Relaxed structures from a DFT study of these cases:
- Co (P63/mmc)
- pseudomorphic Co on Rh(100)

They can include metastable forms and reference structures, such as a clean host or a free molecule. Learned potentials proposed many of the starting structures, and made any amorphous part.

Whole layers (CoRh9, net moment 2.5 μB), relaxed in r2SCAN+rVV10 with the first 2 atoms held:
10
Lattice="2.6787 0 0 0 2.6787 0 0 0 37.2" pbc="T T F"
Rh 0 0 2
Rh 1.339 1.339 3.894
Rh 0 0 5.78
Rh 1.339 1.339 7.686
Rh 0 0 9.574
Rh 1.339 1.339 11.465
Rh 0 0 13.368
Rh 1.339 1.339 15.252
Rh 0 0 17.181
Co 1.339 1.339 18.878

Whole layers (CoRh9, net moment 2.1 μB), relaxed in PBEsol with the first 2 atoms held:
10
Lattice="2.673 0 0 0 2.673 0 0 0 37.1215" pbc="T T F"
Rh 0 0 1.996
Rh 1.337 1.337 3.886
Rh 0 0 5.767
Rh 1.337 1.337 7.669
Rh 0 0 9.555
Rh 1.337 1.337 11.442
Rh 0 0 13.339
Rh 1.337 1.337 15.216
Rh 0 0 17.148
Co 1.337 1.337 18.769

Whole layers (CoRh9, net moment 2.2 μB), relaxed in rev-vdW-DF2 with the first 2 atoms held:
10
Lattice="2.6953 0 0 0 2.6953 0 0 0 37.4306" pbc="T T F"
Rh 0 0 2.012
Rh 1.348 1.348 3.918
Rh 0 0 5.815
Rh 1.348 1.348 7.732
Rh 0 0 9.633
Rh 1.348 1.348 11.536
Rh 0 0 13.449
Rh 1.348 1.348 15.342
Rh 0 0 17.292
Co 1.348 1.348 18.934

Whole layers (CoRh9, net moment 2.4 μB), relaxed in RPBE with the first 2 atoms held:
10
Lattice="2.725 0 0 0 2.725 0 0 0 37.8443" pbc="T T F"
Rh 0 0 2.035
Rh 1.363 1.363 3.961
Rh 0 0 5.878
Rh 1.363 1.363 7.817
Rh 0 0 9.739
Rh 1.363 1.363 11.663
Rh 0 0 13.598
Rh 1.363 1.363 15.509
Rh 0 0 17.486
Co 1.363 1.363 19.156

Whole layers (Co2Rh9, net moment 4.3 μB), relaxed in r2SCAN+rVV10 with the first 2 atoms held:
11
Lattice="2.6787 0 0 0 2.6787 0 0 0 37.2" pbc="T T F"
Rh 0 0 2
Rh 1.339 1.339 3.894
Rh 0 0 5.78
Rh 1.339 1.339 7.687
Rh 0 0 9.575
Rh 1.34 1.34 11.467
Rh 0 0 13.37
Rh 1.34 1.34 15.254
Rh 0 0 17.165
Co 1.34 1.34 18.917
Co 0 0 20.441

Whole layers (Co2Rh9, net moment 3.8 μB), relaxed in PBEsol with the first 2 atoms held:
11
Lattice="2.673 0 0 0 2.673 0 0 0 37.1215" pbc="T T F"
Rh 0 0 1.996
Rh 1.337 1.337 3.886
Rh 0 0 5.767
Rh 1.336 1.336 7.67
Rh 0 0 9.554
Rh 1.336 1.336 11.44
Rh 0 0 13.339
Rh 1.336 1.336 15.227
Rh 0 0 17.101
Co 1.336 1.336 18.901
Co 2.673 2.673 20.295

Whole layers (Co2Rh9, net moment 3.8 μB), relaxed in rev-vdW-DF2 with the first 2 atoms held:
11
Lattice="2.6953 0 0 0 2.6953 0 0 0 37.4306" pbc="T T F"
Rh 0 0 2.012
Rh 1.348 1.348 3.918
Rh 0 0 5.815
Rh 1.347 1.347 7.733
Rh 2.695 2.695 9.633
Rh 1.347 1.347 11.534
Rh 2.695 2.695 13.449
Rh 1.347 1.347 15.352
Rh 2.695 2.695 17.244
Co 1.347 1.347 19.063
Co 2.694 2.694 20.472

Whole layers (Co2Rh9, net moment 4 μB), relaxed in RPBE with the first 2 atoms held:
11
Lattice="2.725 0 0 0 2.725 0 0 0 37.8443" pbc="T T F"
Rh 0 0 2.035
Rh 1.363 1.363 3.961
Rh 0 0 5.877
Rh 1.363 1.363 7.816
Rh 0 0 9.737
Rh 1.363 1.363 11.659
Rh 0.001 0.001 13.595
Rh 1.363 1.363 15.517
Rh 0.001 0.001 17.434
Co 1.364 1.364 19.276
Co 0.001 0.001 20.723

Whole layers (Co3Rh9, net moment 6.4 μB), relaxed in r2SCAN+rVV10 with the first 2 atoms held:
12
Lattice="2.6787 0 0 0 2.6787 0 0 0 37.2" pbc="T T F"
Rh 0 0 2
Rh 1.339 1.339 3.894
Rh 0 0 5.78
Rh 1.339 1.339 7.687
Rh 2.678 2.678 9.575
Rh 1.339 1.339 11.467
Rh 2.678 2.678 13.37
Rh 1.339 1.339 15.252
Rh 2.678 2.678 17.176
Co 1.339 1.339 18.9
Co 2.678 2.678 20.392
Co 1.339 1.339 21.854

Whole layers (Co3Rh9, net moment 5.5 μB), relaxed in PBEsol with the first 2 atoms held:
12
Lattice="2.673 0 0 0 2.673 0 0 0 37.1215" pbc="T T F"
Rh 0 0 1.996
Rh 1.337 1.337 3.886
Rh 0.002 0.002 5.766
Rh 1.34 1.34 7.668
Rh 0.005 0.005 9.553
Rh 1.343 1.343 11.439
Rh 0.008 0.008 13.336
Rh 1.345 1.345 15.22
Rh 0.008 0.008 17.12
Co 1.344 1.344 18.839
Co 0.008 0.008 20.409
Co 1.344 1.344 21.799

Whole layers (Co3Rh9, net moment 5.6 μB), relaxed in rev-vdW-DF2 with the first 2 atoms held:
12
Lattice="2.6953 0 0 0 2.6953 0 0 0 37.4306" pbc="T T F"
Rh 0 0 2.012
Rh 1.348 1.348 3.918
Rh 0.001 0.001 5.815
Rh 1.349 1.349 7.734
Rh 0.002 0.002 9.635
Rh 1.35 1.35 11.537
Rh 0.003 0.003 13.451
Rh 1.351 1.351 15.35
Rh 0.004 0.004 17.269
Co 1.352 1.352 19.002
Co 0.004 0.004 20.587
Co 1.352 1.352 21.997

Whole layers (Co3Rh9, net moment 5.8 μB), relaxed in RPBE with the first 2 atoms held:
12
Lattice="2.725 0 0 0 2.725 0 0 0 37.8443" pbc="T T F"
Rh 0 0 2.035
Rh 1.363 1.363 3.961
Rh 0 0 5.878
Rh 1.362 1.362 7.818
Rh 0 0 9.739
Rh 1.363 1.363 11.663
Rh 0 0 13.598
Rh 1.363 1.363 15.515
Rh 0.001 0.001 17.462
Co 1.364 1.364 19.221
Co 0.001 0.001 20.839
Co 1.364 1.364 22.286

Whole layers (CoRh9, net moment 4.1 μB), relaxed in r2SCAN+rVV10 with the first 2 atoms held:
10
Lattice="2.6787 0 0 0 2.6787 0 0 0 37.2" pbc="T T F"
Rh 0 0 2
Rh 1.339 1.339 3.894
Rh 0 0 5.78
Rh 1.339 1.339 7.685
Rh 0 0 9.576
Rh 1.339 1.339 11.472
Rh 0 0 13.361
Rh 1.339 1.339 15.253
Co 0 0 17.065
Rh 1.339 1.339 18.73

Whole layers (CoRh9, net moment 2.4 μB), relaxed in PBEsol with the first 2 atoms held:
10
Lattice="2.673 0 0 0 2.673 0 0 0 37.1215" pbc="T T F"
Rh 0 0 1.996
Rh 1.337 1.337 3.886
Rh 0 0 5.767
Rh 1.337 1.337 7.668
Rh 0 0 9.555
Rh 1.337 1.337 11.444
Rh 0 0 13.333
Rh 1.337 1.337 15.22
Co 0 0 16.982
Rh 1.337 1.337 18.624

Whole layers (CoRh9, net moment 2.6 μB), relaxed in rev-vdW-DF2 with the first 2 atoms held:
10
Lattice="2.6953 0 0 0 2.6953 0 0 0 37.4306" pbc="T T F"
Rh 0 0 2.012
Rh 1.348 1.348 3.918
Rh 0 0 5.815
Rh 1.348 1.348 7.732
Rh 0 0 9.635
Rh 1.348 1.348 11.541
Rh 0 0 13.445
Rh 1.348 1.348 15.348
Co 0 0 17.131
Rh 1.348 1.348 18.796

Whole layers (CoRh9, net moment 3.2 μB), relaxed in RPBE with the first 2 atoms held:
10
Lattice="2.725 0 0 0 2.725 0 0 0 37.8443" pbc="T T F"
Rh 0 0 2.035
Rh 1.363 1.363 3.961
Rh 0 0 5.877
Rh 1.363 1.363 7.816
Rh 0 0 9.739
Rh 1.363 1.363 11.667
Rh 0 0 13.591
Rh 1.363 1.363 15.511
Co 0 0 17.344
Rh 1.363 1.363 19.031
